Relaxed point defects in Bi2Mg4O9 (P-3c1)

Each is one defect in a periodic cell, named by the atoms that it adds and removes. Nearby atoms may have rearranged, and its site needn't be the most stable one. Unless it was free, the lattice is the bulk crystal's, which may come from another functional.

N in place of one O atom (Bi16Mg32NO71, charge +2, atomic moments summing to 0.9 μB), loosely relaxed in r2SCAN:
120
Lattice="10.5745 0 0 5.2872 9.1578 0 0 0 14.2295" pbc="T T T"
Mg 5.246 3.046 0.221
Mg 7.965 7.6 0.238
Mg 13.264 7.622 0.196
Mg 10.644 3.075 1.025
O 8.729 0.156 1.135
O 3.38 2.89 1.088
O 1.089 1.46 1.197
O 8.735 2.852 1.16
O 6.015 4.684 1.202
O 9.026 6.098 1.171
O 3.743 6.155 1.206
O 6.153 7.388 1.215
O 11.459 7.477 1.246
O 3.415 0.084 1.26
O 6.309 1.599 1.255
O 11.388 4.811 1.263
Bi 7.896 4.586 2.011
Bi 5.291 9.059 2.038
Bi 2.718 4.605 2.051
Bi 10.589 9.145 2.069
Mg 2.65 1.488 2.71
Mg 7.934 1.511 2.727
Mg 5.307 6.081 2.695
Mg 10.601 6.108 2.737
O 9.815 1.354 3.52
O 12.419 3.209 3.515
O 9.515 4.53 3.513
O 6.875 0.001 3.596
O 4.491 1.351 3.587
O 7.143 3.209 3.558
O 4.245 4.553 3.586
O 7.162 5.938 3.567
O 12.464 5.938 3.602
O 4.491 7.761 3.581
O 9.804 7.772 3.605
O 6.862 9.12 3.578
Mg 5.289 3.026 4.473
Mg 10.581 3.033 4.452
Mg 7.946 7.615 4.479
Mg 13.217 7.63 4.494
Bi 7.923 4.558 5.109
Bi 13.214 4.579 5.141
Bi 5.305 9.136 5.133
Bi 10.574 9.146 5.158
O 6.106 1.714 5.927
O 11.419 1.708 5.893
O 8.992 2.978 5.898
O 6.035 4.433 5.933
O 11.3 4.44 5.904
O 14.045 6.283 5.946
O 6.362 7.555 5.919
O 11.65 7.581 5.95
O 8.675 8.996 5.945
O 3.67 2.993 5.952
O 8.764 6.23 5.972
O 13.992 9.036 5.951
Mg 2.614 1.493 6.9
Mg 7.925 1.534 6.881
Mg 5.276 6.106 6.886
Mg 10.594 6.095 6.896
Mg 10.567 3.03 7.21
Mg 5.256 3.033 7.345
Mg 7.919 7.637 7.359
Mg 13.224 7.635 7.375
O 1.862 0.117 8.28
O 7.152 0.152 8.264
O 4.188 1.556 8.295
O 7.071 2.857 8.258
O 4.545 4.706 8.296
O 12.148 6.149 8.288
O 6.837 6.188 8.314
O 4.458 7.444 8.309
O 9.731 7.405 8.312
O 9.583 1.679 8.412
O 1.688 2.903 8.378
O 9.854 4.584 8.417
Bi 7.859 4.58 9.041
Bi 2.662 4.6 9.11
Bi 10.554 9.139 9.106
Bi 5.286 9.123 9.207
Mg 2.656 1.478 9.773
Mg 7.864 1.479 9.751
Mg 5.265 6.15 9.817
Mg 10.571 6.143 9.797
Mg 10.552 3.033 9.975
O 8.943 0.029 10.611
O 0.833 1.377 10.588
O 3.401 3.189 10.648
O 8.635 3.208 10.591
O 6.288 4.552 10.62
O 11.621 4.599 10.61
O 6.035 1.354 10.655
O 8.683 5.918 10.68
O 13.996 5.944 10.669
O 11.385 7.799 10.659
O 8.999 9.114 10.666
O 6.013 7.814 10.769
Mg 5.222 3 11.531
Mg 7.87 7.662 11.603
Mg 13.277 7.67 11.553
Bi 7.814 4.545 12.104
Bi 2.697 4.658 12.233
Bi 10.575 9.118 12.211
Bi 10.514 0.111 12.396
N 10.512 3.25 12.58
O 4.446 1.675 13.049
O 6.918 2.941 13.017
O 4.656 4.416 13.005
O 12.319 6.354 13.031
O 14.774 7.483 13.028
O 12.478 9.058 13.049
O 9.883 4.298 13.112
O 7.158 6.213 13.075
O 9.559 7.535 13.062
O 7.249 8.948 13.078
O 11.583 3.013 13.234
Mg 5.295 6.108 13.978
Mg 2.707 1.333 14.066
Mg 7.757 1.497 14.13
Mg 10.649 6.194 14.107
